Relaxed structures: amorphous SiO2/HfO2 with an oxide layer of 50% Al and 50% Ti

Each slab has the added oxide between SiO2 below and HfO2 above. Learned potentials melted, quenched and relaxed it. DFT then relaxed only its middle, for up to 12 steps.

A slab (Al4Hf24O110Si24Ti4), relaxed in r2SCAN:
166
Lattice="10.5 0 0 0 10.5 0 0 0 29" pbc="T T F"
O 2.502 4.258 5.15
O 5.231 5.897 5.372
O 10.445 3.09 5.569
Si 3.899 4.96 5.8
O 7.493 2.953 5.994
O 7.966 6.501 6.029
O 4.702 3.563 6.127
Si 1.437 3.488 6.163
Si 9.06 3.06 6.509
Si 6.396 6.218 6.516
O 0.376 6.528 6.542
O 2.119 2.193 6.827
O 3.147 6.063 6.772
Si 6.14 3.351 6.876
Si 9.309 6.097 6.912
O 9.16 4.525 7.153
O 5.918 7.503 7.372
O 9.197 1.808 7.542
O 1.319 4.409 7.523
O 6.425 4.864 7.453
Si 1.668 5.991 7.463
O 5.834 2.175 7.946
O 5.696 10.062 8.111
O 3.481 0.656 8.192
Si 2.323 1.757 8.38
O 9.209 6.753 8.36
Si 6.169 8.598 8.531
Si 5.029 0.92 8.611
O 7.749 8.847 8.723
O 0.892 1.212 8.901
O 1.892 6.64 8.942
Si 9.854 1.72 9.025
O 2.982 2.75 9.512
Si 8.768 7.84 9.457
O 9.686 3.151 9.764
O 5.557 7.915 9.865
O 9.145 0.655 10.012
O 4.985 1.084 10.207
O 9.932 8.726 10.157
Si 1.581 6.293 10.51
O 0.376 5.237 10.642
O 7.959 7.028 10.602
Si 3.96 2.227 10.743
Si 6.414 7.187 11.038
Si 9.916 10.128 11.006
Si 10.211 3.846 11.128
O 4.973 3.371 11.186
O 2.89 5.633 11.204
O 5.828 5.747 11.444
O 0.869 0.196 11.463
O 1.248 7.538 11.554
O 3.051 1.631 11.915
O 0.744 2.844 11.864
O 9.05 4.233 12.187
Si 1.489 1.459 12.316
Si 5.431 4.427 12.281
O 6.302 8.159 12.311
O 9.117 10.004 12.427
Si 3.16 5.839 12.794
O 3.927 7.226 13.059
Si 0.877 7.42 13.137
O 6.632 3.948 13.207
O 4.129 4.647 13.255
Si 8.204 3.857 13.518
O 9.805 7.594 13.476
O 1.683 5.982 13.562
Si 5.378 7.744 13.564
O 1.405 1.224 13.879
O 8.52 2.365 13.993
Ti 9.258 9.304 14.074
O 1.532 8.357 14.303
O 4.999 9.138 14.309
O 6.193 6.654 14.438
O 7.609 9.335 14.668
O 8.567 4.918 14.763
O 9.781 0.297 15.286
Al 8.365 1.427 15.438
Al 0.873 1.209 15.501
Ti 1.98 7.036 15.651
Ti 6.024 9.622 15.671
O 3.424 6.02 15.768
O 6.781 0.904 16.099
Hf 7.24 6.318 16.102
O 0.988 2.874 16.23
O 4.659 3.135 16.204
O 0.605 6.07 16.18
Hf 9.967 4.407 16.259
O 4.42 10.425 16.498
O 8.891 2.607 16.608
Al 4.171 4.729 16.665
O 8.575 7.75 16.652
O 5.859 8.064 16.674
O 1.87 0.444 16.762
O 2.208 8.346 17.063
Si 2.988 9.847 17.112
O 5.783 5.357 17.183
Hf 5.383 1.848 17.386
O 8.377 5.057 17.387
O 3.106 4.38 18.076
Hf 1.71 2.597 18.267
O 6.798 3.069 18.321
O 0.086 4.138 18.302
O 10.363 9.315 18.311
O 10.461 1.585 18.446
O 3.548 1.76 18.367
Ti 8.711 8.268 18.359
O 7.153 9.572 18.389
Hf 8.826 2.842 18.601
O 3.613 9.524 18.609
Hf 5.535 8.169 18.673
O 7.242 7.023 18.928
Al 1.075 7.995 18.909
O 10 6.987 19.018
Hf 6.593 5.02 19.062
O 4.781 6.462 19.282
O 5.535 1.135 19.5
O 1.818 6.458 19.533
Hf 10.489 0.114 19.881
O 8.609 1.315 19.933
Hf 3.385 5.175 19.888
Hf 0.062 5.322 19.939
Hf 3.674 0.477 20.016
O 1.792 1.136 19.955
Hf 7.092 0.086 20.137
O 8.656 4.324 20.111
O 1.681 3.914 20.279
O 5.171 4.135 20.262
O 1.471 9.066 20.281
O 8.756 9.236 20.351
O 5.315 9.261 20.384
O 3.453 2.124 21.919
O 6.955 2.127 21.917
O 10.456 2.124 21.918
O 3.454 7.375 21.921
O 6.958 7.375 21.92
O 10.457 7.375 21.92
O 3.46 4.651 22.114
O 6.961 4.653 22.112
O 10.461 4.652 22.115
O 3.459 9.9 22.114
O 6.96 9.901 22.112
O 10.46 9.9 22.114
Hf 1.71 3.536 22.404
Hf 5.21 3.537 22.402
Hf 8.71 3.538 22.402
Hf 1.709 8.787 22.406
Hf 5.209 8.788 22.404
Hf 8.709 8.787 22.404
Hf 3.46 0.873 23.503
Hf 6.96 0.874 23.501
Hf 10.46 0.873 23.502
Hf 3.462 6.121 23.505
Hf 6.961 6.122 23.504
Hf 10.462 6.122 23.505
O 1.706 2.166 23.877
O 5.207 2.167 23.873
O 8.707 2.167 23.874
O 1.712 4.974 23.929
O 5.212 4.976 23.928
O 8.711 4.976 23.928
O 1.707 7.416 23.88
O 5.207 7.417 23.876
O 8.71 7.417 23.878
O 1.71 10.225 23.928
O 5.211 10.226 23.927
O 8.71 10.226 23.928

A slab (Al4Hf24O110Si24Ti4), relaxed in r2SCAN:
166
Lattice="10.5 0 0 0 10.5 0 0 0 29" pbc="T T F"
O 4.016 4.548 5.455
O 9.2 5.596 5.527
O 5.059 8.904 5.535
O 1.372 5.433 5.574
O 3.246 7.139 5.634
O 6.581 5.103 5.661
O 7.426 7.683 5.7
O 5.934 2.507 5.818
O 7.062 10.428 5.773
O 8.515 2.015 5.922
O 2.529 9.743 5.913
Si 2.9 5.617 6.042
O 0.161 3.307 6.094
Si 5.436 4.038 6.126
Si 7.759 6.128 6.109
O 0.315 0.647 6.224
Si 0.003 4.905 6.248
Si 3.629 8.592 6.206
Si 6.535 8.962 6.201
Si 7.073 1.446 6.352
Si 9.963 1.967 6.624
Si 1.467 10.311 6.997
O 5.168 4.098 7.741
O 2.956 5.472 7.667
O 7.894 6.068 7.72
O 0.84 8.974 7.716
O 10.377 5.223 7.846
O 3.792 8.636 7.842
O 6.391 8.9 7.84
O 7.075 1.338 7.971
O 2.117 0.875 8.071
O 9.82 1.981 8.244
O 5.305 6.587 8.201
O 4.625 1.343 8.55
Si 4.356 5.309 8.465
Si 5.158 8.145 8.583
Si 9.157 5.873 8.699
O 9.173 9.985 8.87
Si 10.372 8.892 9.034
O 9.745 7.391 9.198
Si 3.182 0.931 9.284
Si 6.175 1.589 9.284
Si 9.053 1.025 9.409
O 8.8 4.959 9.919
O 4.022 5.017 10.001
O 7.554 1.13 10.147
O 5.139 8.257 10.211
O 0.803 9.552 10.24
O 3.594 10.165 10.217
O 2.147 1.586 10.377
O 5.728 2.707 10.364
O 10.022 1.28 10.7
Si 0.955 0.572 10.929
Si 4.454 9.305 11.25
Al 8.285 5.286 11.468
Si 3.675 4.864 11.582
O 2.235 4.147 11.845
Si 6.113 3.061 11.903
O 7.175 6.535 11.851
O 7.642 3.68 12.049
O 5.578 10.145 12.031
O 4.926 4.067 12.287
O 3.624 6.258 12.312
O 1.27 0.297 12.478
O 3.485 8.808 12.518
O 9.474 5.323 12.819
O 6.151 1.915 13.026
O 0.979 7.824 12.983
Al 1.821 9.294 13.079
Si 6.954 6.687 13.435
Si 5.698 0.42 13.47
Ti 1.38 3.928 13.453
Al 3.967 7.331 13.555
Al 8.512 3.965 13.667
O 5.64 7.442 13.89
O 10.127 3.11 13.973
O 7.129 5.157 14.065
Hf 10.244 6.806 14.055
O 8.185 7.531 14.113
O 4.324 0.522 14.299
O 2.525 2.865 14.268
O 1.376 5.42 14.403
O 6.803 10.234 14.403
O 10.008 8.856 14.936
O 1.839 9.757 14.88
O 7.939 3.058 15.128
O 3.265 7.366 15.191
Hf 2.901 1.352 15.401
O 4.361 4.702 15.378
Hf 8.022 9.156 15.449
O 9.173 0.45 15.598
Ti 9.626 2.317 15.617
Si 0.237 10.208 15.622
O 0.847 1.276 15.683
Hf 6.276 4.261 15.771
O 9.793 6.064 15.88
Ti 3.213 5.678 16.342
Ti 2.296 8.521 16.396
O 6.795 5.965 16.512
O 3.527 2.244 16.985
O 10.069 3.258 17.088
O 0.587 9.544 17.098
O 1.733 7.015 17.192
O 2.036 4.553 17.325
O 5.749 8.277 17.286
O 8.172 9.209 17.418
O 3.254 9.573 17.39
O 6.354 3.302 17.467
Hf 0.179 5.617 17.472
Si 5.914 6.704 17.631
O 4.412 6.05 17.68
O 9.945 7.245 18.624
O 6.141 0.618 18.651
O 9.534 0.929 18.709
Hf 2.727 3.031 18.652
O 9.21 4.904 18.733
Hf 9.753 9.482 18.76
Hf 6.332 9.228 18.945
O 2.225 1.2 19.049
O 6.783 6.661 19.015
Hf 9.702 2.828 19.097
Hf 6.145 2.474 19.174
Hf 2.716 9.893 19.372
O 4.388 3.263 19.735
O 0.962 3.485 19.735
Hf 8.639 6.442 19.789
O 0.993 9.047 19.811
O 4.501 9.004 19.832
O 7.881 3.094 19.9
O 8.116 8.711 19.898
O 2.69 4.984 21.486
O 6.192 4.985 21.486
O 9.69 4.984 21.485
O 2.689 10.236 21.498
O 6.192 10.235 21.496
O 9.688 10.235 21.501
O 2.69 2.455 21.685
O 6.188 2.456 21.686
O 9.688 2.456 21.687
O 2.69 7.71 21.69
O 6.189 7.708 21.689
O 9.69 7.708 21.691
Hf 0.94 3.57 21.967
Hf 4.439 3.569 21.97
Hf 7.938 3.571 21.968
Hf 0.94 8.823 21.983
Hf 4.44 8.821 21.98
Hf 7.939 8.822 21.981
Hf 2.689 0.986 23.08
Hf 6.189 0.984 23.079
Hf 9.688 0.988 23.081
Hf 2.689 6.231 23.072
Hf 6.189 6.231 23.072
Hf 9.689 6.23 23.072
O 0.939 4.935 23.442
O 4.44 4.935 23.443
O 7.942 4.936 23.442
O 0.939 2.131 23.497
O 4.438 2.129 23.5
O 7.937 2.131 23.498
O 0.939 7.376 23.501
O 4.438 7.375 23.502
O 7.937 7.376 23.501
O 0.94 10.19 23.457
O 4.443 10.187 23.454
O 7.937 10.189 23.457

A slab (Al4Hf24O110Si24Ti4), relaxed in r2SCAN:
166
Lattice="10.5 0 0 0 10.5 0 0 0 29" pbc="T T F"
O 4.233 2.712 5.434
O 6.726 3.791 5.364
O 1.91 1.123 5.824
O 9.252 4.657 5.861
Si 5.255 3.833 6.05
O 4.84 5.424 6.028
O 0.233 6.815 6.178
O 0.331 9.541 6.199
Si 3.357 1.663 6.351
Si 7.985 3.82 6.392
O 4.16 0.255 6.578
O 8.288 2.269 6.711
O 8.543 8.26 6.653
Si 10.364 5.351 6.816
Si 10.164 8.204 6.812
Si 1.011 0.326 6.925
O 1.026 4.237 6.959
O 6.202 9.382 7.052
O 4.175 7.852 7.184
Si 4.406 6.244 7.394
Si 4.647 9.438 7.431
O 10.489 1.35 7.631
O 2.946 2.609 7.631
O 5.408 3.419 7.646
Si 7.622 9.087 7.706
O 7.623 4.59 7.782
O 3.037 5.492 7.785
Si 8.918 1.454 7.949
Si 2.288 4.052 7.96
O 8.337 10.475 8.043
O 1.908 10.267 8.149
O 9.9 5.67 8.348
O 10.433 8.205 8.427
Si 6.268 4.406 8.636
O 5.475 5.844 8.602
O 4.267 9.809 8.973
O 7.386 8.302 9.091
O 8.599 2.178 9.347
Si 10.288 6.881 9.354
Si 2.824 10.325 9.486
O 1.949 4.008 9.555
O 6.017 1.324 10.094
O 6.594 3.831 10.073
O 3.286 1.239 10.183
O 1.101 6.409 10.171
Si 7.265 2.357 10.298
O 9.265 7.254 10.514
Si 7.948 8.176 10.604
Si 1.883 5.116 10.737
O 2.366 9.367 10.719
Si 4.699 1.13 11.027
O 8.161 9.715 11.105
O 3.332 5.664 11.211
O 7.108 7.351 11.69
O 4.684 10.139 11.74
O 7.661 2.283 11.824
O 0.078 0.102 11.875
O 1.245 4.395 12.054
Si 3.252 9.416 12.096
O 4.606 2.136 12.303
Si 9.094 10.086 12.373
Si 3.946 6.338 12.537
O 3.582 7.922 12.602
O 5.462 5.865 12.67
O 7.841 4.813 12.814
Si 7.02 6.227 12.851
O 2.587 10.447 13.221
O 9.164 8.812 13.346
O 8.847 0.855 13.448
Ti 8.13 3.076 13.366
Hf 0.43 1.077 13.533
Si 0.565 4.49 13.522
O 10.035 3.178 13.575
O 10.488 5.997 13.678
O 3.347 5.691 13.9
Hf 3.73 1.572 13.963
O 1.891 2.4 13.98
O 7.311 6.84 14.34
O 7.192 2.926 14.882
Al 9.051 9.333 15.008
O 1.236 4.504 15.078
O 0.133 10.335 15.103
O 3.884 3.397 15.153
Si 4.037 5.048 15.221
O 4.815 0.567 15.325
Hf 0.449 6.509 15.547
O 5.658 5.089 15.55
O 7.511 9.763 15.565
O 1.795 8.123 15.723
O 4.788 8.274 15.807
Al 5.867 9.688 15.885
O 2.293 1.064 16.021
Ti 7.411 6.102 15.998
Ti 1.912 2.959 16.07
O 9.195 5.387 16.147
O 9.578 7.96 16.097
Al 6.29 3.527 16.235
Al 1.46 9.877 16.235
O 3.291 5.851 16.415
Ti 3.399 7.755 16.757
Hf 4.047 1.027 17.344
O 6.9 7.188 17.299
O 5.702 2.406 17.435
O 0.598 3.171 17.388
O 7.234 4.56 17.444
O 2.932 9.675 17.409
O 3.069 2.926 17.474
O 5.602 10.134 17.609
O 0.638 6.234 17.652
O 0.459 9.671 17.718
Hf 9.552 4.483 18.041
Hf 9.797 8.025 18.17
O 3.24 7.432 18.601
O 8.42 9.208 18.83
O 8.629 2.93 18.861
O 8.803 6.245 18.963
Hf 6.832 6.28 19.144
O 3.116 1.056 19.171
Hf 1.854 2.864 19.215
Hf 6.743 2.875 19.177
Hf 6.638 9.723 19.246
Hf 1.946 6.131 19.305
Hf 1.746 9.995 19.26
O 2.952 4.498 19.5
O 0.398 4.485 19.687
O 0.669 8.056 19.731
O 0.656 1.08 19.75
O 6.024 1.085 19.787
O 5.904 4.608 19.75
O 5.859 7.966 19.755
O 1.758 2.809 21.395
O 7.008 2.812 21.394
O 1.756 6.3 21.396
O 7.007 6.302 21.396
O 1.754 9.8 21.392
O 7.004 9.805 21.391
O 4.48 2.802 21.595
O 9.729 2.804 21.589
O 4.478 6.3 21.596
O 9.728 6.303 21.592
O 4.476 9.798 21.589
O 9.727 9.804 21.583
Hf 5.589 1.05 21.876
Hf 0.342 1.053 21.875
Hf 0.344 4.553 21.879
Hf 5.595 4.552 21.883
Hf 5.59 8.05 21.878
Hf 0.341 8.052 21.875
Hf 3.006 2.799 22.982
Hf 8.256 2.801 22.979
Hf 3.004 6.297 22.984
Hf 8.256 6.302 22.981
Hf 3.003 9.796 22.979
Hf 8.255 9.802 22.975
O 1.707 1.054 23.349
O 6.959 1.056 23.348
O 6.96 8.057 23.349
O 4.148 1.044 23.402
O 9.4 1.05 23.4
O 4.154 4.548 23.408
O 1.711 4.552 23.357
O 6.962 4.555 23.358
O 9.403 4.551 23.402
O 1.707 8.049 23.351
O 4.149 8.049 23.406
O 9.4 8.056 23.401

A slab (Al4Hf24O110Si24Ti4), relaxed in r2SCAN:
166
Lattice="10.5 0 0 0 10.5 0 0 0 29" pbc="T T F"
O 2.177 1.953 5.125
O 4.917 3.121 5.387
O 10.025 1.533 5.543
O 7.594 2.522 5.639
O 1.139 9.95 5.645
O 7.888 10.375 5.772
Si 1.027 1.058 5.903
Si 3.613 2.255 5.898
O 4.228 0.771 6.072
Si 8.544 1.323 6.188
Si 6.32 3.353 6.224
O 6.665 4.953 6.232
O 7.317 7.693 6.169
O 0.892 7.412 6.384
O 9.104 5.886 6.505
O 3.289 8.769 6.523
O 0.946 4.78 6.726
Si 1.653 8.799 6.692
Si 7.544 6.204 6.812
Si 7.343 9.203 6.772
Si 0.102 6.146 7.034
Si 4.272 9.977 7.042
O 3.107 3.1 7.198
O 5.803 9.532 7.164
O 1.308 1.248 7.509
O 6.145 2.661 7.703
Si 2.081 4.221 7.733
O 8.712 1.345 7.832
O 3.034 5.487 8.089
O 8.376 9.32 8.052
O 1.35 9.315 8.234
O 3.615 0.023 8.427
O 7.179 6.339 8.391
Si 2.012 0.276 8.62
O 10.498 6.438 8.613
O 4.728 7.149 8.929
Si 8.544 0.18 8.956
Si 5.651 3.169 9.23
O 1.834 3.605 9.283
O 5.129 4.696 9.364
Si 3.94 5.82 9.359
Si 6.245 7.136 9.431
O 6.482 8.707 9.577
O 9.961 0.057 9.695
O 4.281 2.403 9.808
O 1.867 1.124 10.016
O 7.388 0.451 10.063
O 6.987 3.038 10.129
O 9.02 4.702 10.066
Si 9.923 6.056 10.104
Si 2.711 2.58 10.213
O 9.02 7.34 10.579
O 3.246 6.101 10.762
Si 6.52 9.776 10.755
Si 8.361 3.468 10.909
O 6.551 6.623 10.955
Al 10.444 0.916 11.082
O 9.486 2.332 11.178
O 0.539 5.883 11.23
O 5.153 10.21 11.394
Si 7.812 7.405 11.64
O 2.512 2.817 11.83
Al 1.977 6.619 11.804
O 7.426 8.992 11.954
O 1.498 8.307 12.275
O 9.803 10.117 12.322
O 1.431 0.591 12.402
O 7.881 3.926 12.386
Si 0.789 9.597 12.869
O 8.147 6.742 13.048
Si 2.454 1.744 13.092
Al 4.96 10.355 13.11
O 2.349 5.654 13.331
O 3.866 1.143 13.432
O 5.565 5.041 13.604
O 6.524 0.381 13.743
O 4.275 8.843 13.75
Hf 8.334 10.384 13.849
Hf 7.735 5.066 13.918
Ti 3.999 5.109 14.257
O 1.844 2.294 14.493
O 9.642 4.86 14.495
Ti 0.779 5.581 14.518
O 0.571 9.716 14.453
O 8.965 1.379 15.078
O 8.232 8.879 15.067
O 0.725 7.247 15.189
Si 4.237 8.281 15.235
O 3.99 6.622 15.377
O 7.123 6.403 15.54
O 4.217 3.99 15.757
O 1.54 4.704 15.866
Si 7.184 8.018 15.912
O 5.698 8.671 15.869
Ti 1.133 8.854 15.97
O 2.99 8.892 16.115
O 7.454 3.712 16.21
Hf 1.873 2.216 16.513
Ti 8.721 2.291 16.567
O 0.913 0.38 16.794
O 3.87 1.432 16.791
Hf 5.584 2.646 16.883
O 10.469 3.027 16.978
O 7.13 1.26 17.068
Hf 3.75 5.401 17.345
O 7.713 7.807 17.44
Hf 7.176 5.597 17.452
O 2.022 6.44 17.591
O 5.339 6.762 17.559
O 0.279 8.472 17.595
O 9.189 5.617 17.711
Hf 0.608 4.849 17.816
O 5.562 4.34 17.936
O 2.438 3.794 17.987
Hf 4.008 0.429 18.595
O 9.031 1.653 18.581
Hf 0.1 0.128 18.681
Al 7.405 0.443 18.724
O 2.053 1.298 18.817
O 5.428 1.927 18.778
O 5.914 9.822 18.781
Hf 9.205 7.69 18.944
O 8.698 9.677 18.87
O 3.558 8.937 19.017
Hf 1.929 7.722 19.169
Hf 5.407 7.862 19.163
O 0.344 6.29 19.414
O 3.771 6.289 19.407
O 7.274 6.479 19.415
O 0.481 8.988 19.859
O 0.316 3.718 19.973
O 7.354 3.683 20.202
O 3.817 3.598 20.379
O 3.868 1.076 20.518
O 7.336 1.119 20.466
O 0.209 1.192 20.528
Hf 2.083 2.589 20.569
Hf 9.067 2.624 20.649
Hf 5.592 2.697 20.729
O 2.054 7.093 21.111
O 5.556 7.093 21.105
O 9.068 7.089 21.109
Hf 0.326 5.556 21.309
Hf 3.826 5.559 21.308
Hf 7.33 5.557 21.307
O 2.075 4.57 21.806
O 5.576 4.573 21.804
O 9.074 4.566 21.815
O 2.059 9.664 21.787
O 5.564 9.665 21.775
O 9.059 9.66 21.79
Hf 0.305 0.262 22.334
Hf 3.806 0.265 22.324
Hf 7.307 0.264 22.336
O 2.064 1.6 22.489
O 5.563 1.6 22.492
O 9.066 1.596 22.508
Hf 2.062 7.996 22.916
Hf 5.562 8.001 22.911
Hf 9.065 7.992 22.917
O 3.815 6.745 23.048
O 7.316 6.747 23.045
O 0.316 6.742 23.054
O 0.311 9.182 23.636
O 3.817 9.187 23.627
O 7.305 9.185 23.636

A slab (Al4Hf24O110Si24Ti4), relaxed in r2SCAN:
166
Lattice="10.5 0 0 0 10.5 0 0 0 29" pbc="T T F"
O 7.251 0.693 5.4
O 0.292 7.362 5.43
O 4.544 0.043 5.483
O 9.718 9.804 5.515
O 3.735 7.748 5.625
O 1.915 9.595 5.555
O 0.119 4.393 5.848
O 5.562 2.706 5.873
Si 5.759 1.071 6.037
Si 0.486 8.895 6
Si 3.477 9.357 6.005
Si 8.717 0.44 6.131
O 9.642 1.796 6.13
O 4.323 5.068 6.13
Si 0.344 5.976 6.327
Si 3.5 6.407 6.587
Si 5.507 4.121 6.745
Si 10.071 3.192 6.842
O 1.92 6.02 6.804
O 6.832 5.11 6.877
O 9.479 6.137 7.256
O 5.866 0.78 7.633
O 8.721 3.647 7.607
O 0.529 8.757 7.634
O 3.595 9.379 7.634
O 8.28 10.356 7.603
Si 8.234 5.179 7.744
O 4.152 6.838 8.014
O 6.113 8.684 8.019
O 0.654 3.058 8.058
O 5.189 3.599 8.253
Si 6.819 10.139 8.286
Si 4.563 8.34 8.438
O 0.574 0.648 8.63
Si 0.458 9.596 9.006
Si 1.313 2.029 9.106
O 2.954 2.213 9.08
O 7.854 5.568 9.261
Si 4.243 3.164 9.521
O 6.831 0.117 9.825
O 9.631 9.267 9.864
O 4.247 8.377 9.997
O 1.71 9.129 9.957
O 5.391 2.42 10.424
O 3.586 4.356 10.443
O 0.787 2.255 10.614
Si 8.609 5.537 10.694
O 2.292 6.665 10.697
Si 2.795 8.212 10.726
O 9.456 4.164 10.784
O 9.608 6.802 10.793
Si 5.966 0.994 10.876
Si 9.349 8.351 11.178
O 4.666 0.161 11.295
Si 2.626 5.247 11.428
Si 0.101 3.348 11.589
O 7.853 8.581 11.697
O 1.302 4.415 11.904
O 7.535 5.624 11.891
O 7.003 0.973 12.183
O 3.16 8.734 12.224
O 10.434 8.738 12.348
Si 4.236 9.886 12.646
O 9.87 2.557 12.822
O 3.304 5.723 12.833
Al 7.221 9.722 12.803
O 7.32 3.455 13.31
Si 7.346 5.104 13.406
O 5.596 9.383 13.376
O 3.442 0.502 13.505
Ti 8.206 1.939 13.47
O 8.74 10.28 13.597
Si 10.196 9.554 13.722
O 0.865 0.107 14.032
O 5.888 5.54 13.984
O 8.479 5.541 14.451
Ti 3.037 6.243 14.53
Si 2.258 0.737 14.564
O 1.993 2.283 14.878
O 2.432 8.033 14.88
O 1.294 5.814 15.009
O 10.177 8.531 14.996
O 7.658 1.457 15.153
O 3.502 4.626 15.421
Hf 5.469 5.095 15.834
O 2.83 0.015 15.934
Ti 0.747 7.405 15.868
Hf 1.466 3.841 15.976
O 10.074 3.97 16.002
Al 8.779 5.194 16.155
O 6.818 3.697 16.269
O 4.149 6.929 16.275
Al 3.294 8.721 16.316
O 6.976 6.261 16.597
O 9.954 6.555 16.886
Hf 7.041 1.911 16.96
O 1.962 7.878 17.387
O 5.008 1.876 17.588
O 1.5 2.394 17.607
O 4.28 9.554 17.61
O 8.815 2.395 17.754
O 1.901 4.981 17.778
O 8.781 10.318 17.814
Hf 3.231 0.953 17.934
O 4.998 4.859 17.951
O 8.503 4.986 18.041
O 1.416 10.375 18.051
Hf 10.313 1.113 18.267
Hf 3.423 6.311 18.255
Ti 6.764 6.109 18.39
Al 9.657 6.356 18.66
O 5.373 7.241 18.78
O 8.056 7.295 18.972
O 6.823 2.475 19.28
O 10.383 7.852 19.31
O 3.258 2.478 19.44
Hf 5.069 3.438 19.408
Hf 8.557 3.551 19.447
Hf 1.602 3.731 19.382
Hf 1.524 8.922 19.407
Hf 8.59 9.18 19.396
Hf 4.905 9.034 19.463
O 10.388 2.534 19.716
O 3.141 7.75 19.669
O 10.302 5.119 19.838
O 6.718 9.915 19.834
O 6.757 4.929 19.934
O 3.287 5.013 19.923
O 3.329 10.367 19.85
O 10.256 10.345 19.954
O 1.53 3.846 21.561
O 5.03 3.844 21.559
O 8.527 3.846 21.562
O 1.532 9.097 21.558
O 5.029 9.093 21.56
O 8.527 9.096 21.557
O 1.53 1.123 21.754
O 5.029 1.12 21.754
O 8.529 1.122 21.753
O 1.529 6.371 21.752
O 5.029 6.368 21.754
O 8.528 6.371 21.753
Hf 3.279 0.006 22.045
Hf 6.779 0.005 22.044
Hf 10.279 0.008 22.041
Hf 3.278 5.255 22.042
Hf 6.778 5.255 22.045
Hf 10.278 5.257 22.045
Hf 1.531 2.591 23.145
Hf 5.03 2.59 23.143
Hf 8.529 2.591 23.144
Hf 1.53 7.841 23.141
Hf 5.029 7.839 23.143
Hf 8.529 7.841 23.141
O 3.28 3.882 23.516
O 6.777 3.882 23.517
O 10.279 3.885 23.517
O 3.279 9.132 23.517
O 6.78 9.132 23.516
O 10.278 9.134 23.51
O 3.279 1.441 23.571
O 6.78 1.441 23.57
O 10.279 1.443 23.569
O 3.278 6.691 23.567
O 6.779 6.691 23.57
O 10.279 6.694 23.569
